Relaxed surfaces of BAl10Zn6 (P-3m1)

Miller indices refer to the conventional cell with roughly a = 2.8 Å, c = 73.7 Å. A slab's termination, or an adsorbate's site, needn't be the most stable one. Unless it was free, the lattice is the bulk crystal's, which may come from another functional.

A (0001) slab (20 Al, 2 B and 12 Zn atoms), relaxed in r2SCAN with the first 30 atoms held:
34
Lattice="2.8515 0 0 -1.4257 2.4695 0 0 0 83.2923" pbc="T T F"
B 0 1.646 10.895
B 1.426 0.823 10.972
Al 0 0 12.618
Al 0 1.646 14.897
Al 1.426 0.823 17.178
Al 0 0 19.461
Al 0 1.646 21.743
Al 1.426 0.823 24.022
Al 0 0 26.303
Al 0 1.646 28.592
Al 1.426 0.823 30.88
Al 0 0 33.146
Zn 0 1.646 35.339
Zn 1.426 0.823 37.429
Zn 0 1.646 39.502
Zn 1.426 0.823 41.577
Zn 0 1.646 43.647
Zn 1.426 0.823 45.716
Zn 0 1.646 47.784
Zn 1.426 0.823 49.853
Zn 0 1.646 51.924
Zn 1.426 0.823 53.998
Zn 0 1.646 56.072
Zn 1.426 0.823 58.162
Al 0 0 60.354
Al 0 1.646 62.621
Al 1.426 0.823 64.909
Al 0 0 67.198
Al 0 1.646 69.478
Al 1.426 0.823 71.758
Al 1.426 0.823 6.971
Al 0 0 9.263
Al 0 0 74.039
Al 0 1.646 76.354

A (0001) slab with H added as an adsorbate (80 Al, 8 B, 1 H and 48 Zn atoms), relaxed in r2SCAN with the first 128 atoms held:
137
Lattice="5.703 0 0 -2.8515 4.9389 0 0 0 83.2923" pbc="T T F"
Al 0 1.646 5.688
Al 2.851 1.646 5.688
Al -1.426 4.116 5.688
Al 1.426 4.116 5.688
Al 0 0 8.003
Al 2.851 0 8.003
Al -1.426 2.469 8.003
Al 1.426 2.469 8.003
Al 1.426 0.823 10.284
Al 4.277 0.823 10.284
Al 0 3.293 10.284
Al 2.851 3.293 10.284
Al 0 1.646 12.564
Al 2.851 1.646 12.564
Al -1.426 4.116 12.564
Al 1.426 4.116 12.564
Al 0 0 14.845
Al 2.851 0 14.845
Al -1.426 2.469 14.845
Al 1.426 2.469 14.845
Al 1.426 0.823 17.133
Al 4.277 0.823 17.133
Al 0 3.293 17.133
Al 2.851 3.293 17.133
Al 0 1.646 19.422
Al 2.851 1.646 19.422
Al -1.426 4.116 19.422
Al 1.426 4.116 19.422
Al 0 0 21.688
Al 2.851 0 21.688
Al -1.426 2.469 21.688
Al 1.426 2.469 21.688
Zn 1.426 0.823 23.88
Zn 4.277 0.823 23.88
Zn 0 3.293 23.88
Zn 2.851 3.293 23.88
Zn 0 1.646 25.97
Zn 2.851 1.646 25.97
Zn -1.426 4.116 25.97
Zn 1.426 4.116 25.97
Zn 1.426 0.823 28.044
Zn 4.277 0.823 28.044
Zn 0 3.293 28.044
Zn 2.851 3.293 28.044
Zn 0 1.646 30.119
Zn 2.851 1.646 30.119
Zn -1.426 4.116 30.119
Zn 1.426 4.116 30.119
Zn 1.426 0.823 32.189
Zn 4.277 0.823 32.189
Zn 0 3.293 32.189
Zn 2.851 3.293 32.189
Zn 0 1.646 34.258
Zn 2.851 1.646 34.258
Zn -1.426 4.116 34.258
Zn 1.426 4.116 34.258
Zn 1.426 0.823 36.326
Zn 4.277 0.823 36.326
Zn 0 3.293 36.326
Zn 2.851 3.293 36.326
Zn 0 1.646 38.395
Zn 2.851 1.646 38.395
Zn -1.426 4.116 38.395
Zn 1.426 4.116 38.395
Zn 1.426 0.823 40.465
Zn 4.277 0.823 40.465
Zn 0 3.293 40.465
Zn 2.851 3.293 40.465
Zn 0 1.646 42.54
Zn 2.851 1.646 42.54
Zn -1.426 4.116 42.54
Zn 1.426 4.116 42.54
Zn 1.426 0.823 44.613
Zn 4.277 0.823 44.613
Zn 0 3.293 44.613
Zn 2.851 3.293 44.613
Zn 0 1.646 46.704
Zn 2.851 1.646 46.704
Zn -1.426 4.116 46.704
Zn 1.426 4.116 46.704
Al 0 0 48.896
Al 2.851 0 48.896
Al -1.426 2.469 48.896
Al 1.426 2.469 48.896
Al 1.426 0.823 51.162
Al 4.277 0.823 51.162
Al 0 3.293 51.162
Al 2.851 3.293 51.162
Al 0 1.646 53.451
Al 2.851 1.646 53.451
Al -1.426 4.116 53.451
Al 1.426 4.116 53.451
Al 0 0 55.739
Al 2.851 0 55.739
Al -1.426 2.469 55.739
Al 1.426 2.469 55.739
Al 1.426 0.823 58.02
Al 4.277 0.823 58.02
Al 0 3.293 58.02
Al 2.851 3.293 58.02
Al 0 1.646 60.3
Al 2.851 1.646 60.3
Al -1.426 4.116 60.3
Al 1.426 4.116 60.3
Al 0 0 62.581
Al 2.851 0 62.581
Al -1.426 2.469 62.581
Al 1.426 2.469 62.581
Al 1.426 0.823 64.864
Al 4.277 0.823 64.864
Al 0 3.293 64.864
Al 2.851 3.293 64.864
Al 0 1.646 67.145
Al 2.851 1.646 67.145
Al -1.426 4.116 67.145
Al 1.426 4.116 67.145
Al 0 0 69.425
Al 2.851 0 69.425
Al -1.426 2.469 69.425
Al 1.426 2.469 69.425
B 1.426 0.823 71.07
B 4.277 0.823 71.07
B 0 1.646 71.147
B 2.851 1.646 71.147
B 0 3.293 71.07
B 2.851 3.293 71.07
B -1.426 4.116 71.147
B 1.426 4.116 71.147
Al 0.009 0.005 72.816
Al 2.842 0.005 72.816
Al -1.426 2.469 72.772
Al 1.426 2.459 72.816
Al 4.277 0.831 75.039
Al -0.006 3.289 75.039
Al 2.858 3.289 75.039
Al 1.426 0.823 75.488
H 1.426 0.823 77.096

A (0001) slab with H added as an adsorbate (80 Al, 8 B, 1 H and 48 Zn atoms), relaxed in r2SCAN with the first 128 atoms held:
137
Lattice="5.703 0 0 -2.8515 4.9389 0 0 0 83.2923" pbc="T T F"
Al 1.426 0.823 5.721
Al 4.277 0.823 5.721
Al 0 3.293 5.721
Al 2.851 3.293 5.721
Al 0 0 8.013
Al 2.851 0 8.013
Al -1.426 2.469 8.013
Al 1.426 2.469 8.013
B 0 1.646 9.645
B 2.851 1.646 9.645
B -1.426 4.116 9.645
B 1.426 4.116 9.645
B 1.426 0.823 9.722
B 4.277 0.823 9.722
B 0 3.293 9.722
B 2.851 3.293 9.722
Al 0 0 11.368
Al 2.851 0 11.368
Al -1.426 2.469 11.368
Al 1.426 2.469 11.368
Al 0 1.646 13.647
Al 2.851 1.646 13.647
Al -1.426 4.116 13.647
Al 1.426 4.116 13.647
Al 1.426 0.823 15.928
Al 4.277 0.823 15.928
Al 0 3.293 15.928
Al 2.851 3.293 15.928
Al 0 0 18.211
Al 2.851 0 18.211
Al -1.426 2.469 18.211
Al 1.426 2.469 18.211
Al 0 1.646 20.493
Al 2.851 1.646 20.493
Al -1.426 4.116 20.493
Al 1.426 4.116 20.493
Al 1.426 0.823 22.772
Al 4.277 0.823 22.772
Al 0 3.293 22.772
Al 2.851 3.293 22.772
Al 0 0 25.053
Al 2.851 0 25.053
Al -1.426 2.469 25.053
Al 1.426 2.469 25.053
Al 0 1.646 27.342
Al 2.851 1.646 27.342
Al -1.426 4.116 27.342
Al 1.426 4.116 27.342
Al 1.426 0.823 29.63
Al 4.277 0.823 29.63
Al 0 3.293 29.63
Al 2.851 3.293 29.63
Al 0 0 31.896
Al 2.851 0 31.896
Al -1.426 2.469 31.896
Al 1.426 2.469 31.896
Zn 0 1.646 34.089
Zn 2.851 1.646 34.089
Zn -1.426 4.116 34.089
Zn 1.426 4.116 34.089
Zn 1.426 0.823 36.179
Zn 4.277 0.823 36.179
Zn 0 3.293 36.179
Zn 2.851 3.293 36.179
Zn 0 1.646 38.252
Zn 2.851 1.646 38.252
Zn -1.426 4.116 38.252
Zn 1.426 4.116 38.252
Zn 1.426 0.823 40.327
Zn 4.277 0.823 40.327
Zn 0 3.293 40.327
Zn 2.851 3.293 40.327
Zn 0 1.646 42.397
Zn 2.851 1.646 42.397
Zn -1.426 4.116 42.397
Zn 1.426 4.116 42.397
Zn 1.426 0.823 44.466
Zn 4.277 0.823 44.466
Zn 0 3.293 44.466
Zn 2.851 3.293 44.466
Zn 0 1.646 46.534
Zn 2.851 1.646 46.534
Zn -1.426 4.116 46.534
Zn 1.426 4.116 46.534
Zn 1.426 0.823 48.603
Zn 4.277 0.823 48.603
Zn 0 3.293 48.603
Zn 2.851 3.293 48.603
Zn 0 1.646 50.674
Zn 2.851 1.646 50.674
Zn -1.426 4.116 50.674
Zn 1.426 4.116 50.674
Zn 1.426 0.823 52.748
Zn 4.277 0.823 52.748
Zn 0 3.293 52.748
Zn 2.851 3.293 52.748
Zn 0 1.646 54.822
Zn 2.851 1.646 54.822
Zn -1.426 4.116 54.822
Zn 1.426 4.116 54.822
Zn 1.426 0.823 56.912
Zn 4.277 0.823 56.912
Zn 0 3.293 56.912
Zn 2.851 3.293 56.912
Al 0 0 59.104
Al 2.851 0 59.104
Al -1.426 2.469 59.104
Al 1.426 2.469 59.104
Al 0 1.646 61.371
Al 2.851 1.646 61.371
Al -1.426 4.116 61.371
Al 1.426 4.116 61.371
Al 1.426 0.823 63.659
Al 4.277 0.823 63.659
Al 0 3.293 63.659
Al 2.851 3.293 63.659
Al 0 0 65.948
Al 2.851 0 65.948
Al -1.426 2.469 65.948
Al 1.426 2.469 65.948
Al 0 1.646 68.228
Al 2.851 1.646 68.228
Al -1.426 4.116 68.228
Al 1.426 4.116 68.228
Al 1.426 0.823 70.508
Al 4.277 0.823 70.508
Al 0 3.293 70.508
Al 2.851 3.293 70.508
Al 0.007 0.004 72.836
Al 2.845 0.004 72.836
Al -1.426 2.469 72.775
Al 1.426 2.462 72.836
Al -0.047 1.673 75.124
Al 2.898 1.673 75.124
Al -1.426 4.062 75.124
Al 1.426 4.116 75.128
H 1.426 0.823 75.999

A (0001) slab with H added as an adsorbate (80 Al, 8 B, 1 H and 48 Zn atoms), relaxed in r2SCAN with the first 128 atoms held:
137
Lattice="5.703 0 0 -2.8515 4.9389 0 0 0 83.2923" pbc="T T F"
Al 1.426 0.823 5.721
Al 4.277 0.823 5.721
Al 0 3.293 5.721
Al 2.851 3.293 5.721
Al 0 0 8.013
Al 2.851 0 8.013
Al -1.426 2.469 8.013
Al 1.426 2.469 8.013
B 0 1.646 9.645
B 2.851 1.646 9.645
B -1.426 4.116 9.645
B 1.426 4.116 9.645
B 1.426 0.823 9.722
B 4.277 0.823 9.722
B 0 3.293 9.722
B 2.851 3.293 9.722
Al 0 0 11.368
Al 2.851 0 11.368
Al -1.426 2.469 11.368
Al 1.426 2.469 11.368
Al 0 1.646 13.647
Al 2.851 1.646 13.647
Al -1.426 4.116 13.647
Al 1.426 4.116 13.647
Al 1.426 0.823 15.928
Al 4.277 0.823 15.928
Al 0 3.293 15.928
Al 2.851 3.293 15.928
Al 0 0 18.211
Al 2.851 0 18.211
Al -1.426 2.469 18.211
Al 1.426 2.469 18.211
Al 0 1.646 20.493
Al 2.851 1.646 20.493
Al -1.426 4.116 20.493
Al 1.426 4.116 20.493
Al 1.426 0.823 22.772
Al 4.277 0.823 22.772
Al 0 3.293 22.772
Al 2.851 3.293 22.772
Al 0 0 25.053
Al 2.851 0 25.053
Al -1.426 2.469 25.053
Al 1.426 2.469 25.053
Al 0 1.646 27.342
Al 2.851 1.646 27.342
Al -1.426 4.116 27.342
Al 1.426 4.116 27.342
Al 1.426 0.823 29.63
Al 4.277 0.823 29.63
Al 0 3.293 29.63
Al 2.851 3.293 29.63
Al 0 0 31.896
Al 2.851 0 31.896
Al -1.426 2.469 31.896
Al 1.426 2.469 31.896
Zn 0 1.646 34.089
Zn 2.851 1.646 34.089
Zn -1.426 4.116 34.089
Zn 1.426 4.116 34.089
Zn 1.426 0.823 36.179
Zn 4.277 0.823 36.179
Zn 0 3.293 36.179
Zn 2.851 3.293 36.179
Zn 0 1.646 38.252
Zn 2.851 1.646 38.252
Zn -1.426 4.116 38.252
Zn 1.426 4.116 38.252
Zn 1.426 0.823 40.327
Zn 4.277 0.823 40.327
Zn 0 3.293 40.327
Zn 2.851 3.293 40.327
Zn 0 1.646 42.397
Zn 2.851 1.646 42.397
Zn -1.426 4.116 42.397
Zn 1.426 4.116 42.397
Zn 1.426 0.823 44.466
Zn 4.277 0.823 44.466
Zn 0 3.293 44.466
Zn 2.851 3.293 44.466
Zn 0 1.646 46.534
Zn 2.851 1.646 46.534
Zn -1.426 4.116 46.534
Zn 1.426 4.116 46.534
Zn 1.426 0.823 48.603
Zn 4.277 0.823 48.603
Zn 0 3.293 48.603
Zn 2.851 3.293 48.603
Zn 0 1.646 50.674
Zn 2.851 1.646 50.674
Zn -1.426 4.116 50.674
Zn 1.426 4.116 50.674
Zn 1.426 0.823 52.748
Zn 4.277 0.823 52.748
Zn 0 3.293 52.748
Zn 2.851 3.293 52.748
Zn 0 1.646 54.822
Zn 2.851 1.646 54.822
Zn -1.426 4.116 54.822
Zn 1.426 4.116 54.822
Zn 1.426 0.823 56.912
Zn 4.277 0.823 56.912
Zn 0 3.293 56.912
Zn 2.851 3.293 56.912
Al 0 0 59.104
Al 2.851 0 59.104
Al -1.426 2.469 59.104
Al 1.426 2.469 59.104
Al 0 1.646 61.371
Al 2.851 1.646 61.371
Al -1.426 4.116 61.371
Al 1.426 4.116 61.371
Al 1.426 0.823 63.659
Al 4.277 0.823 63.659
Al 0 3.293 63.659
Al 2.851 3.293 63.659
Al 0 0 65.948
Al 2.851 0 65.948
Al -1.426 2.469 65.948
Al 1.426 2.469 65.948
Al 0 1.646 68.228
Al 2.851 1.646 68.228
Al -1.426 4.116 68.228
Al 1.426 4.116 68.228
Al 1.426 0.823 70.508
Al 4.277 0.823 70.508
Al 0 3.293 70.508
Al 2.851 3.293 70.508
Al 0 0.015 72.832
Al 2.851 0 72.781
Al -1.413 2.462 72.832
Al 1.413 2.462 72.832
Al 2.851 1.631 75.088
Al -1.412 4.124 75.088
Al 1.412 4.124 75.088
Al 0 1.646 75.405
H 0 1.646 77.015

A (0001) slab with N added as an adsorbate (80 Al, 8 B, 1 N and 48 Zn atoms), relaxed in r2SCAN with the first 128 atoms held:
137
Lattice="5.703 0 0 -2.8515 4.9389 0 0 0 83.2923" pbc="T T F"
Al 0 1.646 5.688
Al 2.851 1.646 5.688
Al -1.426 4.116 5.688
Al 1.426 4.116 5.688
Al 0 0 8.003
Al 2.851 0 8.003
Al -1.426 2.469 8.003
Al 1.426 2.469 8.003
Al 1.426 0.823 10.284
Al 4.277 0.823 10.284
Al 0 3.293 10.284
Al 2.851 3.293 10.284
Al 0 1.646 12.564
Al 2.851 1.646 12.564
Al -1.426 4.116 12.564
Al 1.426 4.116 12.564
Al 0 0 14.845
Al 2.851 0 14.845
Al -1.426 2.469 14.845
Al 1.426 2.469 14.845
Al 1.426 0.823 17.133
Al 4.277 0.823 17.133
Al 0 3.293 17.133
Al 2.851 3.293 17.133
Al 0 1.646 19.422
Al 2.851 1.646 19.422
Al -1.426 4.116 19.422
Al 1.426 4.116 19.422
Al 0 0 21.688
Al 2.851 0 21.688
Al -1.426 2.469 21.688
Al 1.426 2.469 21.688
Zn 1.426 0.823 23.88
Zn 4.277 0.823 23.88
Zn 0 3.293 23.88
Zn 2.851 3.293 23.88
Zn 0 1.646 25.97
Zn 2.851 1.646 25.97
Zn -1.426 4.116 25.97
Zn 1.426 4.116 25.97
Zn 1.426 0.823 28.044
Zn 4.277 0.823 28.044
Zn 0 3.293 28.044
Zn 2.851 3.293 28.044
Zn 0 1.646 30.119
Zn 2.851 1.646 30.119
Zn -1.426 4.116 30.119
Zn 1.426 4.116 30.119
Zn 1.426 0.823 32.189
Zn 4.277 0.823 32.189
Zn 0 3.293 32.189
Zn 2.851 3.293 32.189
Zn 0 1.646 34.258
Zn 2.851 1.646 34.258
Zn -1.426 4.116 34.258
Zn 1.426 4.116 34.258
Zn 1.426 0.823 36.326
Zn 4.277 0.823 36.326
Zn 0 3.293 36.326
Zn 2.851 3.293 36.326
Zn 0 1.646 38.395
Zn 2.851 1.646 38.395
Zn -1.426 4.116 38.395
Zn 1.426 4.116 38.395
Zn 1.426 0.823 40.465
Zn 4.277 0.823 40.465
Zn 0 3.293 40.465
Zn 2.851 3.293 40.465
Zn 0 1.646 42.54
Zn 2.851 1.646 42.54
Zn -1.426 4.116 42.54
Zn 1.426 4.116 42.54
Zn 1.426 0.823 44.613
Zn 4.277 0.823 44.613
Zn 0 3.293 44.613
Zn 2.851 3.293 44.613
Zn 0 1.646 46.704
Zn 2.851 1.646 46.704
Zn -1.426 4.116 46.704
Zn 1.426 4.116 46.704
Al 0 0 48.896
Al 2.851 0 48.896
Al -1.426 2.469 48.896
Al 1.426 2.469 48.896
Al 1.426 0.823 51.162
Al 4.277 0.823 51.162
Al 0 3.293 51.162
Al 2.851 3.293 51.162
Al 0 1.646 53.451
Al 2.851 1.646 53.451
Al -1.426 4.116 53.451
Al 1.426 4.116 53.451
Al 0 0 55.739
Al 2.851 0 55.739
Al -1.426 2.469 55.739
Al 1.426 2.469 55.739
Al 1.426 0.823 58.02
Al 4.277 0.823 58.02
Al 0 3.293 58.02
Al 2.851 3.293 58.02
Al 0 1.646 60.3
Al 2.851 1.646 60.3
Al -1.426 4.116 60.3
Al 1.426 4.116 60.3
Al 0 0 62.581
Al 2.851 0 62.581
Al -1.426 2.469 62.581
Al 1.426 2.469 62.581
Al 1.426 0.823 64.864
Al 4.277 0.823 64.864
Al 0 3.293 64.864
Al 2.851 3.293 64.864
Al 0 1.646 67.145
Al 2.851 1.646 67.145
Al -1.426 4.116 67.145
Al 1.426 4.116 67.145
Al 0 0 69.425
Al 2.851 0 69.425
Al -1.426 2.469 69.425
Al 1.426 2.469 69.425
B 1.426 0.823 71.07
B 4.277 0.823 71.07
B 0 1.646 71.147
B 2.851 1.646 71.147
B 0 3.293 71.07
B 2.851 3.293 71.07
B -1.426 4.116 71.147
B 1.426 4.116 71.147
Al -1.425 2.48 72.793
Al 1.426 2.47 72.827
Al -2.842 4.934 72.793
Al -0.008 4.934 72.793
Al 4.279 0.824 74.964
Al 1.427 0.857 75.228
Al 0.03 3.277 75.228
Al 2.825 3.277 75.228
N -1.424 4.117 75.961

A (0001) slab with N added as an adsorbate (80 Al, 8 B, 1 N and 48 Zn atoms), relaxed in r2SCAN with the first 128 atoms held:
137
Lattice="5.703 0 0 -2.8515 4.9389 0 0 0 83.2923" pbc="T T F"
Al 0 1.646 5.688
Al 2.851 1.646 5.688
Al -1.426 4.116 5.688
Al 1.426 4.116 5.688
Al 0 0 8.003
Al 2.851 0 8.003
Al -1.426 2.469 8.003
Al 1.426 2.469 8.003
Al 1.426 0.823 10.284
Al 4.277 0.823 10.284
Al 0 3.293 10.284
Al 2.851 3.293 10.284
Al 0 1.646 12.564
Al 2.851 1.646 12.564
Al -1.426 4.116 12.564
Al 1.426 4.116 12.564
Al 0 0 14.845
Al 2.851 0 14.845
Al -1.426 2.469 14.845
Al 1.426 2.469 14.845
Al 1.426 0.823 17.133
Al 4.277 0.823 17.133
Al 0 3.293 17.133
Al 2.851 3.293 17.133
Al 0 1.646 19.422
Al 2.851 1.646 19.422
Al -1.426 4.116 19.422
Al 1.426 4.116 19.422
Al 0 0 21.688
Al 2.851 0 21.688
Al -1.426 2.469 21.688
Al 1.426 2.469 21.688
Zn 1.426 0.823 23.88
Zn 4.277 0.823 23.88
Zn 0 3.293 23.88
Zn 2.851 3.293 23.88
Zn 0 1.646 25.97
Zn 2.851 1.646 25.97
Zn -1.426 4.116 25.97
Zn 1.426 4.116 25.97
Zn 1.426 0.823 28.044
Zn 4.277 0.823 28.044
Zn 0 3.293 28.044
Zn 2.851 3.293 28.044
Zn 0 1.646 30.119
Zn 2.851 1.646 30.119
Zn -1.426 4.116 30.119
Zn 1.426 4.116 30.119
Zn 1.426 0.823 32.189
Zn 4.277 0.823 32.189
Zn 0 3.293 32.189
Zn 2.851 3.293 32.189
Zn 0 1.646 34.258
Zn 2.851 1.646 34.258
Zn -1.426 4.116 34.258
Zn 1.426 4.116 34.258
Zn 1.426 0.823 36.326
Zn 4.277 0.823 36.326
Zn 0 3.293 36.326
Zn 2.851 3.293 36.326
Zn 0 1.646 38.395
Zn 2.851 1.646 38.395
Zn -1.426 4.116 38.395
Zn 1.426 4.116 38.395
Zn 1.426 0.823 40.465
Zn 4.277 0.823 40.465
Zn 0 3.293 40.465
Zn 2.851 3.293 40.465
Zn 0 1.646 42.54
Zn 2.851 1.646 42.54
Zn -1.426 4.116 42.54
Zn 1.426 4.116 42.54
Zn 1.426 0.823 44.613
Zn 4.277 0.823 44.613
Zn 0 3.293 44.613
Zn 2.851 3.293 44.613
Zn 0 1.646 46.704
Zn 2.851 1.646 46.704
Zn -1.426 4.116 46.704
Zn 1.426 4.116 46.704
Al 0 0 48.896
Al 2.851 0 48.896
Al -1.426 2.469 48.896
Al 1.426 2.469 48.896
Al 1.426 0.823 51.162
Al 4.277 0.823 51.162
Al 0 3.293 51.162
Al 2.851 3.293 51.162
Al 0 1.646 53.451
Al 2.851 1.646 53.451
Al -1.426 4.116 53.451
Al 1.426 4.116 53.451
Al 0 0 55.739
Al 2.851 0 55.739
Al -1.426 2.469 55.739
Al 1.426 2.469 55.739
Al 1.426 0.823 58.02
Al 4.277 0.823 58.02
Al 0 3.293 58.02
Al 2.851 3.293 58.02
Al 0 1.646 60.3
Al 2.851 1.646 60.3
Al -1.426 4.116 60.3
Al 1.426 4.116 60.3
Al 0 0 62.581
Al 2.851 0 62.581
Al -1.426 2.469 62.581
Al 1.426 2.469 62.581
Al 1.426 0.823 64.864
Al 4.277 0.823 64.864
Al 0 3.293 64.864
Al 2.851 3.293 64.864
Al 0 1.646 67.145
Al 2.851 1.646 67.145
Al -1.426 4.116 67.145
Al 1.426 4.116 67.145
Al 0 0 69.425
Al 2.851 0 69.425
Al -1.426 2.469 69.425
Al 1.426 2.469 69.425
B 1.426 0.823 71.07
B 4.277 0.823 71.07
B 0 1.646 71.147
B 2.851 1.646 71.147
B 0 3.293 71.07
B 2.851 3.293 71.07
B -1.426 4.116 71.147
B 1.426 4.116 71.147
Al 0 0 72.792
Al 2.851 0.008 72.815
Al 1.432 2.466 72.815
Al 4.271 2.466 72.815
Al 0 3.293 74.972
Al 1.488 0.859 75.186
Al 4.215 0.859 75.186
Al 2.851 3.22 75.186
N 0 0 75.836
